Relaxed structures from a DFT study of these cases:
- bis(ethylbenzene)molybdenum adsorbed on a full inhibitor layer of (dimethylamino)trimethylsilane (bound by SiMe3(NMe2) → SiC5H14N* + ½ H2; 2.0 per nm²) on bare Mo(110)
- the reaction Mo(PhEt)2 → C16H19Mo* + H* (by C-H scission; Mo(PhEt)2 = bis(ethylbenzene)molybdenum) at a full inhibitor layer of (dimethylamino)trimethylsilane (bound by SiMe3(NMe2) → SiC5H14N* + ½ H2; 2.0 per nm²) on bare Mo(110)
- bis(ethylbenzene)molybdenum adsorbed on a full inhibitor layer of (dimethylamino)trimethylsilane (bound by SiMe3(NMe2) → SiC5H14N* + ½ H2; 2.0 per nm²), less one molecule per cell, on bare Mo(110)
- the reaction Mo(PhEt)2 → C16H19Mo* + H* (by C-H scission; Mo(PhEt)2 = bis(ethylbenzene)molybdenum) at a full inhibitor layer of (dimethylamino)trimethylsilane (bound by SiMe3(NMe2) → SiC5H14N* + ½ H2; 2.0 per nm²), less one molecule per cell, on bare Mo(110)

They can include metastable forms and reference structures, such as a clean host or a free molecule. Learned potentials proposed many of the starting structures, and made any amorphous part.

A slab (C31H62Mo89N3Si3), relaxed in r2SCAN+rVV10 with the first 44 atoms held:
188
Lattice="12.9631 0 0 -6.1003 11.8623 0 0 0 32.5" pbc="T T F"
Mo 6.482 0 6
Mo 9.15 0.539 6
Mo 11.819 1.078 6
Mo 1.525 1.618 6
Mo 4.194 2.157 6
Mo 6.863 2.696 6
Mo 9.532 3.235 6
Mo -0.762 3.774 6
Mo 1.906 4.314 6
Mo 4.575 4.853 6
Mo 7.244 5.392 6
Mo -3.05 5.931 6
Mo -0.381 6.47 6
Mo 2.288 7.01 6
Mo 4.957 7.549 6
Mo 7.625 8.088 6
Mo -2.669 8.627 6
Mo 0 9.166 6
Mo 2.669 9.706 6
Mo 5.338 10.245 6
Mo -4.957 10.784 6
Mo -2.288 11.323 6
Mo 0 0 8.223
Mo 2.669 0.539 8.223
Mo 5.338 1.078 8.223
Mo 8.007 1.618 8.223
Mo 10.676 2.157 8.223
Mo 0.381 2.696 8.223
Mo 3.05 3.235 8.223
Mo 5.719 3.774 8.223
Mo 8.388 4.314 8.223
Mo -1.906 4.853 8.223
Mo 0.763 5.392 8.223
Mo 3.431 5.931 8.223
Mo 6.1 6.47 8.223
Mo 8.769 7.01 8.223
Mo -1.525 7.549 8.223
Mo 1.144 8.088 8.223
Mo 3.813 8.627 8.223
Mo 6.482 9.166 8.223
Mo -3.813 9.706 8.223
Mo -1.144 10.245 8.223
Mo 1.525 10.784 8.223
Mo 4.194 11.323 8.223
Mo -0.76 3.758 10.423
Mo 4.959 7.543 10.447
Mo 7.605 8.101 10.439
Mo 6.477 0.004 10.452
Mo 9.147 0.534 10.465
Mo 11.822 1.082 10.455
Mo 1.532 1.623 10.47
Mo 4.191 2.139 10.465
Mo 6.88 2.707 10.476
Mo 9.541 3.242 10.468
Mo 1.895 4.305 10.465
Mo 4.569 4.839 10.452
Mo 7.242 5.393 10.473
Mo 9.905 5.914 10.47
Mo -0.386 6.457 10.472
Mo 2.297 7.028 10.455
Mo -2.677 8.62 10.466
Mo 0.001 9.178 10.453
Mo 2.673 9.713 10.465
Mo 5.334 10.226 10.463
Mo -4.946 10.799 10.472
Mo -2.282 11.319 10.451
Mo 12.947 0.021 12.588
Mo 5.339 1.073 12.595
Mo 8.02 1.64 12.575
Mo 10.708 2.229 12.58
Mo 3.019 3.282 12.635
Mo 5.684 3.773 12.584
Mo -1.967 4.896 12.622
Mo 0.773 5.419 12.572
Mo 3.444 5.942 12.572
Mo 6.12 6.44 12.571
Mo 8.756 6.992 12.579
Mo -1.474 7.581 12.629
Mo 1.151 8.098 12.583
Mo 6.484 9.157 12.567
Mo -3.803 9.7 12.58
Mo -1.112 10.219 12.564
Mo 4.162 11.384 12.59
Mo 2.688 0.507 12.685
Mo 0.404 2.685 12.658
Mo 3.808 8.594 12.708
Mo 1.552 10.744 12.67
Mo 8.332 4.241 12.793
C -2.603 6.415 14.309
H -3.579 7.024 14.481
C 1.538 3.082 14.597
C 2.706 11.309 14.553
H 3.795 11.634 14.627
H 2.637 3.347 14.707
H -1.859 7.132 14.757
H 6.468 11.782 14.864
H 8.305 0.299 15.038
H 6.004 8.361 15.024
H 4.894 0.36 15.104
N 2.78 0.463 15.089
H 1.068 3.942 15.096
N 3.908 8.648 15.105
N 8.425 4.388 15.231
H 5.491 10.052 15.221
H -4.393 10.494 15.196
H 4.239 1.997 15.337
H 4.405 6.606 15.286
H 0.723 8.304 15.297
H -2.626 10.339 15.266
H 9.179 2.418 15.44
H -1.458 3.227 15.351
H 6.339 4.674 15.39
H 7.279 6.168 15.407
H 2.67 6.942 15.383
H 7.415 2.562 15.511
C 5.275 9.027 15.518
C 4.089 0.945 15.584
C -3.48 10.945 15.595
C -0.122 0.523 15.744
Si 1.442 1.55 15.652
Si 9.994 5.196 15.666
C 3.655 7.308 15.674
Si 2.69 9.858 15.71
C 8.358 3.031 15.815
C 7.26 5.136 15.764
H 11.983 1.168 15.946
C -1.664 3.955 16.138
C 1.062 9.01 16.062
H 0.282 9.774 16.143
H -0.737 4.508 16.317
H 5.41 8.93 16.605
H 6.842 11.685 16.581
H 4.174 0.814 16.672
H -3.516 10.923 16.696
H 3.735 7.333 16.771
H 8.397 3.067 16.915
H 7.246 5.123 16.863
H 1.125 8.483 17.02
H 11.031 3.442 17.068
H 1.497 5.296 17.117
H 9.036 7.042 17.081
C 9.734 6.214 17.226
H 4.361 5.157 17.268
H 4.195 11.039 17.348
C 3.28 10.444 17.404
C 1.746 1.951 17.46
H 5.871 3.185 17.475
H -2.263 6.645 17.508
H 2.59 2.62 17.622
H 2.501 11.08 17.836
H 0.855 2.445 17.859
H 0.484 6.434 18.015
H 1.908 1.05 18.06
C 4.281 4.509 18.135
C 1.167 5.588 18.118
H 9.389 5.616 18.073
H 3.448 9.62 18.104
C 5.142 3.388 18.25
H 0.61 4.75 18.54
H 2.888 6.807 18.579
H 5.231 7.935 18.701
H 7.367 6.588 18.803
C 2.364 5.945 19.001
C 3.32 4.794 19.142
C 5.047 2.534 19.375
H 5.715 1.686 19.471
H 7.169 9.235 19.633
H 5.705 10.225 19.556
H 8.436 4.57 19.831
C 7.009 6.208 19.753
C 5.325 8.098 19.781
H 2.019 6.246 19.995
C 6.16 9.354 20.033
Mo 5.378 4.671 20.121
H 4.311 8.237 20.168
C 3.236 3.925 20.263
C 7.616 5.068 20.334
C 4.091 2.803 20.383
C 5.927 6.868 20.398
H 2.512 4.138 21.043
H 6.248 9.557 21.102
H 4.023 2.161 21.253
C 7.139 4.565 21.568
C 5.47 6.363 21.643
H 7.593 3.686 22.008
H 4.64 6.851 22.141
C 6.062 5.212 22.223
H 5.689 4.829 23.164

A slab (C31H62Mo89N3Si3), relaxed in r2SCAN+rVV10 with the first 44 atoms held:
188
Lattice="12.9631 0 0 -6.1003 11.8623 0 0 0 32.5" pbc="T T F"
Mo 6.482 0 6
Mo 9.15 0.539 6
Mo 11.819 1.078 6
Mo 1.525 1.618 6
Mo 4.194 2.157 6
Mo 6.863 2.696 6
Mo 9.532 3.235 6
Mo -0.762 3.774 6
Mo 1.906 4.314 6
Mo 4.575 4.853 6
Mo 7.244 5.392 6
Mo -3.05 5.931 6
Mo -0.381 6.47 6
Mo 2.288 7.01 6
Mo 4.957 7.549 6
Mo 7.625 8.088 6
Mo -2.669 8.627 6
Mo 0 9.166 6
Mo 2.669 9.706 6
Mo 5.338 10.245 6
Mo -4.957 10.784 6
Mo -2.288 11.323 6
Mo 0 0 8.223
Mo 2.669 0.539 8.223
Mo 5.338 1.078 8.223
Mo 8.007 1.618 8.223
Mo 10.676 2.157 8.223
Mo 0.381 2.696 8.223
Mo 3.05 3.235 8.223
Mo 5.719 3.774 8.223
Mo 8.388 4.314 8.223
Mo -1.906 4.853 8.223
Mo 0.763 5.392 8.223
Mo 3.431 5.931 8.223
Mo 6.1 6.47 8.223
Mo 8.769 7.01 8.223
Mo -1.525 7.549 8.223
Mo 1.144 8.088 8.223
Mo 3.813 8.627 8.223
Mo 6.482 9.166 8.223
Mo -3.813 9.706 8.223
Mo -1.144 10.245 8.223
Mo 1.525 10.784 8.223
Mo 4.194 11.323 8.223
Mo -0.76 3.758 10.423
Mo 4.959 7.543 10.446
Mo 7.605 8.101 10.44
Mo 6.477 0.003 10.452
Mo 9.147 0.534 10.465
Mo 11.822 1.083 10.455
Mo 1.532 1.622 10.47
Mo 4.191 2.139 10.465
Mo 6.88 2.707 10.475
Mo 9.541 3.242 10.467
Mo 1.896 4.305 10.464
Mo 4.569 4.839 10.451
Mo 7.242 5.393 10.474
Mo 9.905 5.914 10.47
Mo -0.386 6.457 10.472
Mo 2.297 7.027 10.454
Mo -2.677 8.62 10.466
Mo 0.001 9.178 10.454
Mo 2.672 9.713 10.465
Mo 5.334 10.226 10.464
Mo -4.947 10.798 10.473
Mo -2.283 11.319 10.452
Mo 12.948 0.022 12.589
Mo 5.342 1.073 12.595
Mo 8.02 1.641 12.573
Mo 10.708 2.228 12.579
Mo 3.021 3.281 12.634
Mo 5.684 3.773 12.584
Mo -1.966 4.896 12.619
Mo 0.774 5.419 12.572
Mo 3.445 5.941 12.572
Mo 6.12 6.439 12.571
Mo 8.757 6.991 12.58
Mo -1.474 7.58 12.63
Mo 1.152 8.097 12.585
Mo 6.484 9.157 12.569
Mo -3.802 9.699 12.58
Mo -1.11 10.218 12.564
Mo 4.161 11.384 12.59
Mo 2.691 0.506 12.684
Mo 0.407 2.685 12.657
Mo 3.806 8.59 12.706
Mo 1.554 10.744 12.672
Mo 8.331 4.241 12.793
C -2.604 6.41 14.312
H -3.583 7.01 14.49
C 1.545 3.075 14.596
C 2.709 11.304 14.558
H 3.794 11.643 14.63
H 2.645 3.339 14.705
H -1.861 7.127 14.761
H 6.466 11.789 14.85
H 8.298 0.289 15.042
H 6.019 8.375 15
H 4.904 0.359 15.105
N 2.79 0.458 15.089
H 1.077 3.936 15.095
N 3.922 8.649 15.097
N 8.427 4.385 15.234
H 5.494 10.067 15.169
H -4.38 10.487 15.194
H 4.246 1.995 15.338
H -1.479 3.174 15.298
H 4.442 6.615 15.302
H 0.745 8.287 15.3
H -2.613 10.336 15.265
H 9.15 2.403 15.433
H 6.346 4.701 15.411
H 7.308 6.182 15.42
H 2.705 6.934 15.406
H 7.389 2.575 15.521
C 5.29 9.047 15.488
C 4.098 0.942 15.584
C -3.468 10.94 15.594
C -0.111 0.514 15.739
Si 1.45 1.543 15.651
Si 10.011 5.169 15.654
C 3.688 7.315 15.686
Si 2.702 9.851 15.712
C 8.342 3.028 15.816
C 7.278 5.149 15.776
H 11.996 1.154 15.964
C -1.662 3.9 16.092
C 1.077 8.998 16.063
H 0.293 9.758 16.136
H -0.722 4.434 16.26
H 5.437 8.97 16.573
H 6.862 11.658 16.56
H 4.183 0.81 16.672
H -3.505 10.916 16.695
H 3.775 7.356 16.782
H 8.394 3.062 16.916
H 7.276 5.135 16.876
H 11.038 3.387 17.023
H 1.138 8.475 17.024
H 1.426 5.298 17.072
C -3.161 6.153 17.243
H 9.038 6.931 17.184
H 4.288 5.244 17.339
C 3.298 10.424 17.409
H 4.217 11.013 17.361
C 1.752 1.942 17.46
H -2.207 6.645 17.455
H 2.6 2.605 17.625
H 5.845 3.317 17.604
H 2.523 11.061 17.848
H 0.864 2.443 17.857
H 0.354 6.421 17.919
H 6.64 7.189 17.979
H 1.905 1.039 18.06
H 9.579 5.509 18.098
C 1.049 5.59 18.056
H 3.459 9.594 18.105
C 4.191 4.592 18.201
C 5.076 3.493 18.348
H 7.366 9.558 18.27
H 0.492 4.743 18.461
H 2.727 6.844 18.579
H 5.359 8.134 18.72
C 6.362 7.731 18.889
C 2.202 5.974 18.984
C 7.346 8.877 19.126
C 3.176 4.843 19.166
H 8.358 8.495 19.276
H 8.012 5.609 19.383
C 4.964 2.637 19.467
H 5.654 1.81 19.591
H 1.813 6.27 19.962
C 6.305 6.765 20.039
H 7.07 9.453 20.012
Mo 5.187 4.783 20.232
C 7.257 5.718 20.152
C 3.067 3.966 20.276
C 3.959 2.877 20.437
H 2.304 4.153 21.025
H 4.579 7.687 20.974
C 5.318 6.897 21.052
C 7.225 4.818 21.247
H 3.874 2.23 21.302
H 7.958 4.023 21.316
C 5.281 6.001 22.151
C 6.237 4.962 22.251
H 4.517 6.11 22.912
H 6.205 4.273 23.086

A slab (C31H62Mo89N3Si3), relaxed in r2SCAN+rVV10 with the first 44 atoms held:
188
Lattice="12.9631 0 0 -6.1003 11.8623 0 0 0 32.5" pbc="T T F"
Mo 6.482 0 6
Mo 9.15 0.539 6
Mo 11.819 1.078 6
Mo 1.525 1.618 6
Mo 4.194 2.157 6
Mo 6.863 2.696 6
Mo 9.532 3.235 6
Mo -0.762 3.774 6
Mo 1.906 4.314 6
Mo 4.575 4.853 6
Mo 7.244 5.392 6
Mo -3.05 5.931 6
Mo -0.381 6.47 6
Mo 2.288 7.01 6
Mo 4.957 7.549 6
Mo 7.625 8.088 6
Mo -2.669 8.627 6
Mo 0 9.166 6
Mo 2.669 9.706 6
Mo 5.338 10.245 6
Mo -4.957 10.784 6
Mo -2.288 11.323 6
Mo 0 0 8.223
Mo 2.669 0.539 8.223
Mo 5.338 1.078 8.223
Mo 8.007 1.618 8.223
Mo 10.676 2.157 8.223
Mo 0.381 2.696 8.223
Mo 3.05 3.235 8.223
Mo 5.719 3.774 8.223
Mo 8.388 4.314 8.223
Mo -1.906 4.853 8.223
Mo 0.763 5.392 8.223
Mo 3.431 5.931 8.223
Mo 6.1 6.47 8.223
Mo 8.769 7.01 8.223
Mo -1.525 7.549 8.223
Mo 1.144 8.088 8.223
Mo 3.813 8.627 8.223
Mo 6.482 9.166 8.223
Mo -3.813 9.706 8.223
Mo -1.144 10.245 8.223
Mo 1.525 10.784 8.223
Mo 4.194 11.323 8.223
Mo 9.142 0.547 10.441
Mo 7.235 5.392 10.437
Mo 7.633 8.061 10.425
Mo -2.682 8.643 10.432
Mo 5.321 10.232 10.443
Mo -2.263 11.327 10.418
Mo 6.496 0.018 10.46
Mo 11.815 1.08 10.473
Mo 1.535 1.621 10.463
Mo 4.19 2.144 10.47
Mo 6.87 2.708 10.459
Mo 9.536 3.227 10.493
Mo -0.761 3.784 10.463
Mo 1.913 4.293 10.451
Mo 4.571 4.85 10.465
Mo -3.032 5.932 10.487
Mo -0.378 6.46 10.462
Mo 2.285 6.999 10.473
Mo 4.951 7.548 10.467
Mo -0.017 9.161 10.463
Mo 2.659 9.7 10.473
Mo -4.956 10.793 10.456
Mo 8.739 7.02 12.547
Mo -3.881 9.751 12.496
Mo 0.017 0.008 12.566
Mo 5.332 1.101 12.574
Mo 10.721 2.101 12.586
Mo 0.41 2.677 12.624
Mo 5.733 3.778 12.572
Mo 8.437 4.282 12.639
Mo 3.416 5.926 12.607
Mo 6.102 6.435 12.605
Mo 6.443 9.179 12.564
Mo -1.177 10.296 12.594
Mo 1.524 10.792 12.569
Mo 4.212 11.256 12.607
Mo 2.652 0.622 12.655
Mo 7.997 1.63 12.726
Mo 3.073 3.262 12.653
Mo -1.885 4.899 12.722
Mo 0.756 5.39 12.655
Mo -1.533 7.619 12.699
Mo 1.133 8.09 12.704
Mo 3.819 8.6 12.679
C 4.918 9.626 14.389
C 2.095 1.996 14.479
C -1.53 9.048 14.528
H 6.057 9.652 14.479
H 1.076 2.492 14.639
C 9.439 4.514 14.618
H -3.346 7.778 14.626
H -2.097 10.026 14.635
H 4.643 10.704 14.63
H 2.801 2.797 14.828
H -2.41 4.704 14.761
Mo -0.184 6.73 14.773
H 7.022 6.702 14.802
H 0.556 9.71 14.836
H 11.002 1.382 14.869
C -2.278 7.832 14.919
H -5.022 10.532 14.96
H 6.723 11.841 14.973
H 5.742 1.92 15.112
N 7.864 1.91 15.114
H 6.496 3.532 15.084
H 8.978 5.388 15.101
H 5.403 6.068 15.234
C -0.166 8.948 15.154
H 2.391 7.982 15.442
H 7.05 0.008 15.493
H 8.82 0.053 15.459
C 6.577 2.519 15.5
H 0.097 4.552 15.529
H 3.49 6.641 15.484
C -5.416 11.368 15.542
H 2.526 4.735 15.648
Si 9.209 3.002 15.661
C 6.314 6.505 15.652
C 7.93 0.592 15.783
C 10.758 1.974 15.77
Si 1.927 0.819 15.956
H -1.352 2.629 15.96
C 3.232 7.567 16.001
Si 4.687 8.707 16.033
C -1.986 7.123 16.141
H 6.799 5.734 16.267
H 8.037 8.436 16.316
N 6.052 7.693 16.417
H 7.084 10.971 16.448
N 3.411 0.076 16.504
C 0.579 4.713 16.514
H -2.683 6.369 16.485
C -0.03 8.519 16.519
H -3.379 9.946 16.54
H 10.689 1.253 16.592
H 6.477 2.575 16.592
C 1.965 4.747 16.578
H 7.931 0.695 16.879
H 4.252 1.962 16.899
H 4.5 4.306 16.913
H 1.861 9.415 16.901
H 2.899 7.311 17.006
C -0.941 7.565 16.974
C 7.263 8.172 17.052
C -2.818 10.646 17.158
H 5.285 0.588 17.318
C 4.25 0.948 17.305
H 0.156 1.932 17.339
H -1.829 10.209 17.321
H 3.635 10.582 17.263
C 8.785 3.516 17.427
C 0.933 9.214 17.436
C 4.511 9.951 17.429
C 1.18 1.594 17.491
H 7.989 4.264 17.463
H 5.367 10.622 17.522
H -1.25 4.622 17.644
H 0.503 10.209 17.631
C -0.169 4.68 17.691
H 4.488 5.853 17.705
H 7.682 7.389 17.698
H 7.065 9.047 17.672
C 2.639 4.785 17.803
C 4.146 4.816 17.817
H 1.746 2.419 17.915
H 9.669 3.969 17.883
H -0.823 7.132 17.957
H 8.49 2.679 18.065
H -3.316 10.715 18.143
H 1.148 0.794 18.241
H 3.905 1.008 18.352
H 4.374 9.438 18.384
H 1.563 7.51 18.632
C 1.214 8.535 18.768
H 5.89 4.177 18.922
C 0.481 4.727 18.914
C 4.806 4.209 19.049
C 1.874 4.787 18.969
H 4.456 3.19 19.229
H 1.976 9.085 19.323
H 0.319 8.495 19.392
H -0.092 4.704 19.834
H 2.362 4.808 19.936
H 4.604 4.795 19.947

A slab (C15H42Mo88N3Si3), relaxed in r2SCAN+rVV10 with the first 44 atoms held:
151
Lattice="12.9631 0 0 -6.1003 11.8623 0 0 0 25" pbc="T T F"
Mo 6.482 0 6
Mo 9.15 0.539 6
Mo 11.819 1.078 6
Mo 1.525 1.618 6
Mo 4.194 2.157 6
Mo 6.863 2.696 6
Mo 9.532 3.235 6
Mo -0.762 3.774 6
Mo 1.906 4.314 6
Mo 4.575 4.853 6
Mo 7.244 5.392 6
Mo -3.05 5.931 6
Mo -0.381 6.47 6
Mo 2.288 7.01 6
Mo 4.957 7.549 6
Mo 7.625 8.088 6
Mo -2.669 8.627 6
Mo 0 9.166 6
Mo 2.669 9.706 6
Mo 5.338 10.245 6
Mo -4.957 10.784 6
Mo -2.288 11.323 6
Mo 0 0 8.223
Mo 2.669 0.539 8.223
Mo 5.338 1.078 8.223
Mo 8.007 1.618 8.223
Mo 10.676 2.157 8.223
Mo 0.381 2.696 8.223
Mo 3.05 3.235 8.223
Mo 5.719 3.774 8.223
Mo 8.388 4.314 8.223
Mo -1.906 4.853 8.223
Mo 0.763 5.392 8.223
Mo 3.431 5.931 8.223
Mo 6.1 6.47 8.223
Mo 8.769 7.01 8.223
Mo -1.525 7.549 8.223
Mo 1.144 8.088 8.223
Mo 3.813 8.627 8.223
Mo 6.482 9.166 8.223
Mo -3.813 9.706 8.223
Mo -1.144 10.245 8.223
Mo 1.525 10.784 8.223
Mo 4.194 11.323 8.223
Mo -0.75 3.756 10.415
Mo 4.962 7.551 10.445
Mo 7.611 8.115 10.428
Mo 6.47 0.002 10.451
Mo 9.136 0.537 10.479
Mo 11.815 1.078 10.455
Mo 1.531 1.618 10.467
Mo 4.188 2.135 10.463
Mo 6.883 2.718 10.486
Mo 9.541 3.257 10.473
Mo 1.899 4.301 10.463
Mo 4.574 4.839 10.455
Mo 7.256 5.405 10.484
Mo 9.898 5.918 10.459
Mo -0.38 6.457 10.461
Mo 2.303 7.022 10.457
Mo -2.672 8.623 10.463
Mo 0.002 9.174 10.457
Mo 2.672 9.716 10.472
Mo 5.326 10.233 10.466
Mo -4.948 10.799 10.467
Mo -2.287 11.315 10.451
Mo 8.016 1.653 12.549
Mo 6.123 6.463 12.546
Mo 12.942 0.016 12.581
Mo 5.33 1.058 12.574
Mo 10.704 2.191 12.582
Mo 3.012 3.279 12.612
Mo 5.683 3.79 12.573
Mo -1.934 4.848 12.598
Mo 0.757 5.415 12.568
Mo 3.436 5.943 12.573
Mo 8.774 6.99 12.615
Mo -1.473 7.605 12.582
Mo 1.158 8.093 12.585
Mo 6.506 9.17 12.578
Mo -3.799 9.688 12.589
Mo -1.106 10.231 12.577
Mo 4.167 11.38 12.632
Mo 2.667 0.495 12.704
Mo 0.399 2.668 12.661
Mo 3.823 8.576 12.694
Mo 1.564 10.741 12.683
Mo 8.411 4.356 12.879
C 9.735 5.728 14.358
H -2.092 5.634 14.502
H -3.396 6.851 14.526
C 1.53 3.173 14.569
C 2.747 11.101 14.609
H 2.624 3.479 14.655
H 3.817 11.469 14.709
H 7.239 1.797 14.947
H 5.676 3.616 14.927
H 6.037 8.193 15.025
H 8.305 0.048 15.107
H 12.541 0.135 15.131
H 4.864 0.322 15.073
N 2.759 0.529 15.124
H 1.042 4.038 15.05
H 4.408 6.4 15.149
N 3.937 8.455 15.109
N 7.763 3.803 15.236
H 0.733 8.125 15.192
H 4.287 1.991 15.289
H 2.681 6.757 15.298
H 5.514 9.868 15.291
H -2.757 10.373 15.325
H -4.509 10.628 15.324
H 8.96 2.07 15.355
H 6.226 5.241 15.397
C 5.299 8.828 15.545
C 4.104 0.952 15.567
C 7.94 2.388 15.567
C 6.387 4.179 15.564
C 3.677 7.087 15.597
Si 1.495 1.699 15.704
Si 2.715 9.635 15.732
C -3.559 11.034 15.675
Si 9.029 4.912 15.851
C -0.101 0.761 15.973
H 10.92 3.353 15.987
C 1.075 8.779 16.002
H 0.3 9.543 16.119
H 12.05 1.472 16.151
H 7.603 6.855 16.441
H 7.701 2.177 16.621
H 6.134 3.928 16.606
H 5.428 8.685 16.627
H 4.221 0.838 16.654
C 10.355 3.934 16.722
H 3.77 7.026 16.693
H -3.547 11.045 16.776
H -0.007 0.124 16.859
H 1.111 8.185 16.922
C 8.254 6.172 16.993
H -1.909 4.631 17.195
C 1.992 2.262 17.434
H 2.881 2.896 17.43
H 9.049 6.771 17.443
H 4.162 10.792 17.43
H 9.975 3.259 17.491
C 3.264 10.171 17.455
H 1.172 2.855 17.85
H 7.674 5.721 17.802
H 2.465 10.77 17.904
H 2.168 1.429 18.121
H 3.448 9.329 18.127

A slab (C31H62Mo89N3Si3), relaxed in r2SCAN+rVV10 with the first 44 atoms held:
188
Lattice="12.9631 0 0 -6.1003 11.8623 0 0 0 32.5" pbc="T T F"
Mo 6.482 0 6
Mo 9.15 0.539 6
Mo 11.819 1.078 6
Mo 1.525 1.618 6
Mo 4.194 2.157 6
Mo 6.863 2.696 6
Mo 9.532 3.235 6
Mo -0.762 3.774 6
Mo 1.906 4.314 6
Mo 4.575 4.853 6
Mo 7.244 5.392 6
Mo -3.05 5.931 6
Mo -0.381 6.47 6
Mo 2.288 7.01 6
Mo 4.957 7.549 6
Mo 7.625 8.088 6
Mo -2.669 8.627 6
Mo 0 9.166 6
Mo 2.669 9.706 6
Mo 5.338 10.245 6
Mo -4.957 10.784 6
Mo -2.288 11.323 6
Mo 0 0 8.223
Mo 2.669 0.539 8.223
Mo 5.338 1.078 8.223
Mo 8.007 1.618 8.223
Mo 10.676 2.157 8.223
Mo 0.381 2.696 8.223
Mo 3.05 3.235 8.223
Mo 5.719 3.774 8.223
Mo 8.388 4.314 8.223
Mo -1.906 4.853 8.223
Mo 0.763 5.392 8.223
Mo 3.431 5.931 8.223
Mo 6.1 6.47 8.223
Mo 8.769 7.01 8.223
Mo -1.525 7.549 8.223
Mo 1.144 8.088 8.223
Mo 3.813 8.627 8.223
Mo 6.482 9.166 8.223
Mo -3.813 9.706 8.223
Mo -1.144 10.245 8.223
Mo 1.525 10.784 8.223
Mo 4.194 11.323 8.223
Mo 11.817 1.078 10.444
Mo 4.197 2.13 10.446
Mo -0.743 3.758 10.421
Mo 4.573 4.846 10.447
Mo 7.617 8.112 10.42
Mo -2.696 8.633 10.443
Mo 0.377 11.854 10.446
Mo 9.138 0.54 10.462
Mo 1.542 1.614 10.461
Mo 6.878 2.716 10.476
Mo 9.54 3.256 10.466
Mo 1.894 4.313 10.455
Mo 7.26 5.4 10.478
Mo -3.05 5.933 10.467
Mo -0.386 6.467 10.481
Mo 2.3 7.024 10.47
Mo 4.961 7.559 10.454
Mo -0.004 9.158 10.498
Mo 2.665 9.708 10.492
Mo 5.329 10.227 10.455
Mo -4.959 10.794 10.459
Mo -2.283 11.313 10.455
Mo 8.002 1.646 12.522
Mo 6.117 6.45 12.519
Mo 12.948 0.018 12.55
Mo 5.314 1.067 12.56
Mo 10.703 2.181 12.561
Mo 0.388 2.675 12.637
Mo 3.033 3.277 12.572
Mo 5.684 3.793 12.59
Mo -1.964 4.828 12.604
Mo 0.783 5.364 12.559
Mo 3.459 5.978 12.579
Mo 8.801 6.944 12.593
Mo 6.519 9.178 12.604
Mo -3.812 9.676 12.58
Mo -1.109 10.276 12.594
Mo 4.184 11.372 12.63
Mo 2.634 0.546 12.721
Mo -1.413 7.555 12.743
Mo 1.145 8.116 12.71
Mo 3.796 8.568 12.711
Mo 1.531 10.767 12.673
Mo 8.387 4.317 12.862
H -2.26 9.153 13.645
C 1.548 3.47 14.439
C 9.613 5.605 14.388
H 2.672 3.687 14.529
H -3.464 6.743 14.511
H 6.317 8.044 14.524
H -2.249 5.415 14.597
C 3.047 11.252 14.567
H 1.922 11.316 14.677
H 5.692 3.049 14.751
C -0.401 7.478 14.804
H 6.028 9.827 14.759
H 9.474 0.387 14.883
H 7.533 1.58 14.934
H 1.13 4.393 14.896
H 0.653 7.849 14.897
H -0.308 6.413 15.054
N 4.333 8.604 15.074
C 5.782 8.813 15.133
N 2.489 0.694 15.182
N 7.649 3.659 15.208
H 5.845 4.768 15.223
H 4.499 6.508 15.186
H 4.511 0.086 15.287
H 12.23 0.803 15.367
H 4.255 1.834 15.395
H 9.137 2.196 15.446
C 6.211 3.766 15.429
H -3.465 10.464 15.443
H -5.119 11.076 15.382
C 8.063 2.308 15.575
C 3.862 0.866 15.705
Si 1.42 2.088 15.681
H 6.849 6.552 15.741
H 2.927 7.149 15.686
C 4.002 7.325 15.729
H -1.355 9.229 15.673
Si 8.688 4.96 15.845
Si 3.519 10.024 15.844
C -4.118 11.288 15.754
H -0.947 2.435 15.942
H -2.27 7.755 15.854
C -1.254 8.163 15.905
C -0.323 1.543 16.056
H 6.196 8.728 16.145
H 1.178 9.314 16.061
H 5.921 3.472 16.45
C 7.559 6.273 16.516
H 7.794 2.065 16.615
C 2 9.5 16.748
H 3.885 0.801 16.802
H 10.536 3.573 16.763
H 8.13 7.17 16.766
H 4.336 7.309 16.777
H 5.662 10.972 16.829
H -4.128 11.328 16.854
H -0.413 1.187 17.086
C 9.816 4.287 17.166
C 4.673 10.681 17.175
C 2.068 2.73 17.332
H 3.047 3.209 17.253
H -0.266 5.939 17.276
C -0.734 8.056 17.332
H 6.995 5.956 17.396
H 2.103 8.645 17.415
H 1.704 10.354 17.364
H -2.585 5.118 17.607
H 4.213 11.557 17.64
H 1.362 3.484 17.695
H -1.11 10.141 17.757
C -0.203 6.852 17.86
H 9.263 3.791 17.968
H -4.518 8.987 18.026
H 4.797 9.925 17.958
H 2.129 1.949 18.096
C -0.684 9.218 18.141
H 8.658 6.449 18.729
H -5.397 11.143 18.839
C 0.497 6.844 19.096
C 8.228 9.105 19.093
H 7.206 8.73 19.234
H -3.695 10.999 19.3
C 0.011 9.227 19.379
H 0.934 5.923 19.466
C 9.25 6.835 19.545
Mo -1.575 7.649 19.547
C -4.693 10.582 19.457
C 0.636 8.042 19.836
C -3.798 8.213 19.876
H 10.114 4.898 20.03
H 0.079 10.138 19.962
C -2.897 5.947 20.294
H -4.97 10.746 20.5
H 1.162 8.037 20.784
C -3.012 8.694 20.953
H -3.027 9.744 21.212
C -2.148 6.434 21.387
C -2.189 7.81 21.706
H -1.507 5.766 21.951
H -1.589 8.197 22.521
